Relaxed structures from a DFT study of an O vacancy near the interface of SiO2 on the polar faces of GaN

They can include metastable forms and reference structures, such as a clean host or a free molecule. Learned potentials proposed many of the starting structures, and made any amorphous part.

A periodic cell (Ga158H12N150O145Si66), relaxed in HSE06:
531
Lattice="11.0371 11.4701 0 -11.9201 11.4701 0 0.483 -0.349 25.1699" pbc="T T T"
N -9.172 8.864 0.444
N 2.313 8.864 0.443
N -3.011 7.223 0.503
N -3.459 18.684 0.53
N -6.879 11.131 0.614
N 4.6 11.13 0.618
N -2.091 4.2 0.705
N 3.23 5.747 0.725
N 0.126 6.497 0.725
N -6.061 8.028 0.692
N 5.416 8.027 0.703
N -2.534 15.667 0.713
N 5.813 16.367 0.748
N 2.787 17.219 0.722
N -0.319 17.963 0.73
N -0.76 9.581 0.83
N -5.668 16.363 0.757
N -1.208 21.047 0.838
N -1.162 1.205 0.915
N 1.016 3.483 0.858
N -3.752 10.368 0.852
N 7.724 10.37 0.868
N -10.029 11.941 0.861
N 1.456 11.944 0.851
N -1.6 12.674 0.914
N -4.718 13.41 0.91
N 6.76 13.412 0.907
N 0.574 14.953 0.859
N -7.804 14.205 0.976
N 3.675 14.207 0.973
Ga -7.4 9.365 1.22
Ga 4.078 9.364 1.227
Ga -3.459 5.452 1.262
Ga 1.889 7.079 1.269
Ga -1.217 7.753 1.255
Ga -4.273 8.562 1.324
Ga 7.203 8.561 1.337
Ga -10.447 10.1 1.325
Ga 1.038 10.103 1.319
Ga -3.903 16.913 1.278
Ga 1.444 18.547 1.268
Ga -1.663 19.219 1.265
Ga -2.497 2.45 1.441
Ga 2.769 4.01 1.442
Ga -0.35 4.756 1.367
Ga 5.003 6.216 1.381
Ga -5.157 11.598 1.393
Ga 6.321 11.601 1.398
Ga -8.198 12.367 1.358
Ga 3.283 12.369 1.36
Ga -2.937 13.915 1.445
Ga 2.327 15.481 1.44
Ga -0.793 16.222 1.372
Ga 4.563 17.689 1.371
Ga 0.566 1.719 1.504
Ga -2.017 10.904 1.496
Ga 9.46 10.906 1.503
Ga 0.129 13.186 1.503
Ga -6.036 14.669 1.536
Ga 5.444 14.674 1.527
N -1.222 7.791 3.244
N -7.383 9.333 3.22
N 4.097 9.332 3.226
N 1.461 18.532 3.249
N -0.327 4.739 3.323
N -3.414 5.513 3.253
N -6.486 6.272 3.311
N 4.992 6.269 3.32
N 1.904 7.061 3.252
N 7.194 8.549 3.289
N -4.282 8.551 3.277
N -10.454 10.083 3.285
N 1.028 10.085 3.283
N -8.238 12.375 3.337
N 3.242 12.374 3.338
N -0.77 16.207 3.329
N -3.857 16.977 3.266
N -1.667 19.259 3.252
N 0.586 1.693 3.423
N -2.523 2.455 3.393
N 2.771 3.993 3.374
N -2.055 10.86 3.419
N 9.422 10.861 3.425
N -5.162 11.605 3.352
N 6.315 11.606 3.355
N 0.147 13.161 3.424
N -2.962 13.92 3.396
N -6.046 14.674 3.447
N 5.433 14.678 3.439
N 2.33 15.463 3.373
Ga 0.125 6.538 3.902
Ga -2.967 7.276 3.934
Ga -6.058 8.066 3.918
Ga 5.418 8.062 3.928
Ga -9.125 8.831 3.928
Ga 2.354 8.829 3.931
Ga -0.732 9.555 3.947
Ga 2.781 17.259 3.942
Ga -0.317 18.008 3.903
Ga -3.41 18.742 3.942
Ga -1.174 21.024 3.949
Ga -1.186 1.186 4.026
Ga 1.004 3.49 3.998
Ga -2.1 4.258 3.962
Ga -5.156 5.014 3.976
Ga 3.221 5.785 3.951
Ga -3.836 10.329 3.971
Ga 7.64 10.328 3.974
Ga -6.93 11.094 3.96
Ga 4.549 11.092 3.962
Ga -10.005 11.861 3.964
Ga 1.475 11.861 3.967
Ga -1.626 12.653 4.028
Ga -4.723 13.384 4.016
Ga 6.754 13.387 4.011
Ga -7.832 14.164 4.005
Ga 3.65 14.165 3.999
Ga 0.563 14.957 3.999
Ga -2.542 15.721 3.97
Ga -5.6 16.48 3.988
N 1.004 3.475 5.927
N -2.103 4.259 5.912
N -5.166 5.016 5.923
N 3.236 5.774 5.896
N 0.133 6.534 5.875
N -2.967 7.289 5.897
N -6.044 8.064 5.889
N 5.431 8.059 5.9
N -9.121 8.841 5.888
N 2.359 8.838 5.892
N -0.726 9.568 5.9
N -3.833 10.335 5.926
N 7.64 10.331 5.928
N -6.926 11.102 5.922
N 4.554 11.098 5.925
N -10.02 11.863 5.916
N 1.461 11.864 5.922
N 6.739 13.397 5.946
N 3.648 14.175 5.947
N 0.563 14.944 5.933
N -2.546 15.721 5.921
N -5.609 16.482 5.934
N 2.796 17.251 5.886
N -0.309 18.006 5.874
N -3.411 18.754 5.905
N -1.168 21.038 5.9
N -1.187 1.176 5.97
N -1.625 12.643 5.975
N -4.735 13.397 5.952
N -7.835 14.176 5.954
Ga -2.533 2.466 6.534
Ga -0.325 4.744 6.526
Ga 1.912 7.048 6.501
Ga -1.202 7.801 6.533
Ga 9.419 10.831 6.541
Ga -8.264 12.375 6.548
Ga 3.222 12.375 6.546
Ga -2.971 13.928 6.55
Ga 2.325 15.481 6.536
Ga -0.77 16.218 6.521
Ga 1.471 18.522 6.496
Ga -1.646 19.272 6.532
Ga 0.601 1.684 6.561
Ga 2.757 4.006 6.554
Ga -3.419 5.523 6.59
Ga -6.485 6.287 6.563
Ga 4.99 6.281 6.574
Ga -4.282 8.559 6.566
Ga 7.194 8.555 6.571
Ga -7.359 9.322 6.564
Ga 4.12 9.32 6.573
Ga -10.457 10.092 6.567
Ga 1.022 10.088 6.566
Ga -2.057 10.831 6.551
Ga -5.156 11.608 6.566
Ga 6.322 11.609 6.566
Ga 0.158 13.152 6.567
Ga -6.054 14.696 6.559
Ga 5.428 14.702 6.551
Ga -3.861 16.987 6.598
N 1.936 7.051 8.429
N 1.492 18.527 8.422
N 0.612 1.677 8.516
N 2.725 4.019 8.494
N -0.332 4.723 8.469
N -6.477 6.288 8.525
N 4.998 6.277 8.538
N -1.209 7.805 8.485
N -4.271 8.567 8.529
N 7.204 8.561 8.537
N -7.343 9.324 8.536
N 4.137 9.322 8.548
N -10.457 10.101 8.541
N 1.025 10.096 8.539
N -2.035 10.822 8.504
N 9.437 10.821 8.489
N -5.146 11.615 8.518
N 6.333 11.617 8.522
N -8.273 12.383 8.496
N 3.221 12.381 8.497
N 0.177 13.151 8.536
N -2.982 13.92 8.483
N 8.486 13.935 8.46
N -6.064 14.703 8.506
N 5.416 14.713 8.5
N 2.304 15.499 8.473
N -0.78 16.206 8.463
N -1.656 19.279 8.485
N -3.441 5.521 8.554
N -3.878 16.98 8.564
Ga 0.165 6.527 8.994
Ga -1.642 12.641 9.044
Ga 9.832 12.654 9.003
Ga 3.624 14.21 9.049
Ga -0.278 18.01 8.991
Ga -2.101 4.232 9.122
Ga 2.342 8.8 9.133
Ga -6.927 11.144 9.106
Ga 4.561 11.138 9.123
Ga -4.748 13.418 9.138
Ga 6.732 13.428 9.126
Ga -7.863 14.207 9.056
Ga 0.56 14.974 9.127
Ga -2.54 15.69 9.138
Ga 1.902 20.278 9.129
Ga 0.982 3.468 9.179
Ga 3.222 5.779 9.175
Ga -2.961 7.295 9.195
Ga -6.007 8.04 9.198
Ga 5.469 8.03 9.207
Ga -0.723 9.548 9.205
Ga -3.8 10.347 9.171
Ga 7.68 10.347 9.163
Ga -10.007 11.875 9.214
Ga 1.493 11.862 9.192
Ga -5.648 16.459 9.244
Ga 5.828 16.471 9.24
Ga 2.787 17.263 9.16
Ga -3.403 18.758 9.198
Ga -1.169 21.025 9.191
N 0.229 6.522 10.859
N -1.634 12.648 10.949
N 9.795 12.667 10.878
N -7.924 14.241 10.939
N 3.561 14.24 10.931
N -0.216 18.015 10.856
N -2.12 4.218 11.059
N 3.235 5.776 11.098
N -9.093 8.816 11.075
N 2.378 8.812 11.077
N -3.737 10.377 11.112
N 7.747 10.374 11.111
N -6.946 11.169 11.073
N 4.548 11.157 11.107
N -4.781 13.423 11.085
N 6.689 13.436 11.075
N 0.5 14.97 11.137
N -2.549 15.661 11.08
N 2.798 17.263 11.08
N 0.902 3.437 11.2
N -2.965 7.283 11.173
N -5.988 8.07 11.214
N 5.49 8.059 11.229
N -0.675 9.481 11.217
N -3.404 18.743 11.179
N -1.132 20.97 11.222
N -9.987 11.886 11.269
N 1.514 11.89 11.27
N -5.693 16.43 11.258
N 5.77 16.45 11.264
Ga 4.131 9.348 11.466
Ga -7.339 9.365 11.457
Ga 0.091 13.14 11.488
Ga -0.371 4.85 11.596
Ga -0.806 16.335 11.583
Ga 0.44 1.583 11.688
Ga -1.122 7.603 11.654
Ga -1.946 10.875 11.726
Ga 9.545 10.922 11.656
Ga -5.124 11.628 11.707
Ga 6.37 11.638 11.7
Ga -8.168 12.527 11.71
Ga 3.332 12.532 11.733
Ga -2.982 13.868 11.7
Ga 8.487 13.898 11.65
Ga -6.19 14.59 11.72
Ga 5.288 14.605 11.713
Ga -1.568 19.085 11.653
Ga 2.722 4.007 11.78
Ga -3.455 5.464 11.764
Ga 1.899 7.011 11.771
Ga 2.309 15.502 11.761
Ga -3.888 16.918 11.774
Ga 1.461 18.491 11.768
Ga -4.208 8.634 11.89
Ga 7.277 8.628 11.887
Ga 1.087 10.04 11.905
Ga 0.651 21.512 11.887
Ga 4.92 6.272 11.963
Ga 4.462 17.779 11.966
O -0.853 6.049 13.047
O -1.274 17.49 13.048
O 10.543 11.829 13.158
O -7.031 13.524 13.194
O 4.428 13.52 13.194
H 2.728 3.938 13.31
H 1.677 6.95 13.285
O -1.219 11.463 13.326
H 2.294 15.409 13.289
H 1.246 18.41 13.28
O -5.426 11.175 13.401
O 6.241 11.332 13.446
O -3.061 13.353 13.431
O 8.519 13.476 13.413
O -3.29 5.297 13.551
O 1.515 9.776 13.634
O -3.718 16.776 13.564
O 0.949 21.167 13.624
O -4.09 8.928 13.69
O 7.416 8.959 13.679
O 4.795 6.384 13.79
O 4.212 18.003 13.776
Si -1.873 5.579 14.236
Si 9.408 12.419 14.227
Si -2.283 16.995 14.236
Si -2.243 12.27 14.308
Si -4.554 10.299 14.431
Si 7.108 10.379 14.403
O 8.549 11.126 14.716
Si -6.969 13.871 14.806
Si 4.497 13.887 14.802
O 3.143 8.055 14.934
Si 2.394 9.486 14.935
O 3.586 10.6 14.94
O -3.255 11.16 14.931
O -5.859 15.074 14.897
O 5.589 15.106 14.865
O -1.771 15.627 14.897
O -1.324 4.254 14.953
Si -9.313 9.476 15.002
Si 3.932 6.662 15.128
O -8.168 10.633 15.085
Si 3.371 18.165 15.149
O 2.498 19.529 15.117
O 2.828 5.47 15.324
O -1.878 6.818 15.274
O -8.417 14.373 15.318
O 3.048 14.363 15.325
O 2.323 16.912 15.295
O -2.217 18.196 15.314
O -1.398 13.066 15.446
O -0.877 1.687 15.45
O 0.982 3.508 15.699
O -5.594 10.11 15.674
O 6.152 10.273 15.723
O -6.558 12.6 15.703
O 4.972 12.66 15.726
O 0.519 14.874 15.664
Si -0.584 3.211 15.932
Si 2.499 4.011 15.932
Si -1.054 14.583 15.899
Si 2.008 15.454 15.918
O -4.146 5.841 16.014
Si -6.888 11.032 15.998
Si 4.753 11.068 15.965
O -4.517 17.309 16.05
Si -5.133 15.782 16.168
Si 6.309 15.783 16.154
O 0.658 21.085 16.208
O 1.509 9.582 16.269
Si -2.989 6.93 16.428
O -6.751 6.758 16.528
O 4.79 6.77 16.543
Si -3.327 18.378 16.46
O -3.319 8.503 16.664
O 8.407 8.517 16.652
O -4.019 14.755 16.706
O 7.444 14.774 16.689
O -1.005 9.851 16.836
O -6.287 15.908 17.299
O 5.157 15.9 17.29
O -1.582 14.769 17.44
O -1.149 3.345 17.46
O 2.648 4.089 17.515
Si -2.479 9.634 17.482
Si 0.473 9.577 17.478
Si 9.28 9.607 17.527
O -7.305 10.805 17.537
O 4.21 10.777 17.459
O 2.122 15.578 17.5
Si -0.227 21.022 17.545
O -3.414 10.933 17.698
O 8.359 10.954 17.678
O -2.397 6.439 17.849
Si 4.795 17.389 17.84
Si 5.275 5.921 17.861
O -2.787 17.898 17.903
Si -2.679 3.192 18.031
Si -3.102 14.642 18.042
O 0.527 8.15 18.268
O 0.065 19.59 18.298
O -10.766 10.775 18.532
O 0.89 10.774 18.503
O -4.906 6.406 18.675
O 6.608 6.404 18.698
O -3.362 13.261 18.817
O 8.113 13.268 18.787
Si 2.748 4.844 18.918
O 4.069 5.791 18.923
Si 7.646 11.73 18.931
Si 2.282 16.308 18.912
O 3.59 17.269 18.902
Si -3.371 5.949 19.049
O -2.092 9.195 19
Si 4.483 11.237 18.987
O 6.053 11.606 19.008
Si -3.926 11.762 19.002
O -3.144 4.341 19.086
O 9.427 9.151 19.094
Si -7.055 11.272 19.062
O -3.558 15.795 19.098
Si -3.784 17.403 19.081
O 1.458 5.785 19.178
O -5.512 11.717 19.174
O 0.993 17.231 19.239
O -7.937 12.605 19.331
O 3.649 12.598 19.291
Si 0.987 7.284 19.562
Si 0.527 18.739 19.601
O 2.496 15.084 19.922
O 2.877 3.634 19.961
O -7.445 10.012 20.029
O 4.054 10.009 19.985
Si 0.768 11.306 20.032
Si -10.78 11.31 20.072
O 2.269 8.022 20.21
O 1.259 12.833 20.236
O 1.812 19.482 20.238
O 1.617 1.375 20.277
Si -2.033 10.1 20.348
O -3.316 11.073 20.342
O 8.154 11.067 20.328
Si -8.826 13.549 20.308
Si 2.736 13.533 20.262
O -2.89 6.614 20.433
Si 9.424 10.084 20.425
O -0.766 11.093 20.476
O -3.328 18.052 20.478
O -0.255 7.123 20.615
O 10.677 11.084 20.611
O -0.706 18.605 20.669
Si -8.622 9.341 20.931
Si 2.884 9.344 20.91
O -9.803 10.437 21.006
O 1.697 10.432 21.015
Si -1.715 7.355 21.269
Si -2.171 18.817 21.315
O -1.991 8.941 21.458
O -2.492 20.393 21.532
O -8.01 13.657 21.697
O 3.535 13.652 21.659
O -6.567 11.53 22.347
O 3.249 8.904 22.438
O 4.922 11.514 22.352
O -8.252 8.916 22.461
O -1.831 6.759 22.798
Si -7.103 12.958 22.816
Si 4.401 12.953 22.807
O -2.271 18.215 22.843
O -5.754 8.972 23.42
O 5.728 8.966 23.427
O 4.94 4.512 23.501
O -0.414 4.615 23.549
O 1.142 7.654 23.523
O 4.493 15.965 23.507
O 0.682 19.122 23.535
O -1.678 2.244 23.623
O -3.105 4.422 23.643
O 2.343 5.049 23.573
O -5.896 13.732 23.578
O -2.124 13.71 23.63
O 5.607 13.724 23.573
O -0.852 16.069 23.558
O 1.899 16.524 23.571
O -4.499 6.578 23.657
O 6.974 6.568 23.674
O 0.69 12.65 23.743
O -3.549 15.888 23.654
O 1.127 1.186 23.752
O 4.274 6.932 23.825
O -3.156 8.648 23.829
Si 2.319 8.699 23.771
Ga -5.871 10.714 23.784
O -1.563 10.66 23.842
Ga 5.612 10.706 23.794
O -4.126 11.231 23.821
O 7.357 11.224 23.829
O 3.842 18.394 23.815
Si 1.852 20.172 23.787
Ga 0.78 5.906 23.934
Si -2.944 7.063 23.931
O 8.312 8.635 23.873
O -9.82 10.205 23.879
O 1.696 10.207 23.866
O 9.913 10.652 23.855
Ga 0.332 17.371 23.939
O -8.215 12.503 23.974
O 3.267 12.524 23.953
Ga -5.312 15.487 23.973
Ga 6.171 15.484 23.965
Si -3.393 18.52 23.962
Ga -0.619 0.896 24.108
Si -1.676 3.781 24.051
Si 3.789 5.398 24.1
Si -5.735 7.571 24.093
Si 5.741 7.568 24.105
Ga -1.055 12.369 24.109
Si -2.12 15.247 24.06
Si 3.347 16.865 24.096
Si -3.028 10.177 24.254
Si 8.45 10.169 24.272
Si -9.602 11.75 24.275
Si 1.89 11.754 24.262
H 1.509 3.077 25.007
H -0.334 9.353 24.985
H 1.065 14.551 25.008
H -0.782 20.819 24.994
H -4.262 13.027 25.056
H 7.214 13.026 25.053
H -7.236 13.874 25.132
H 4.235 13.873 25.129
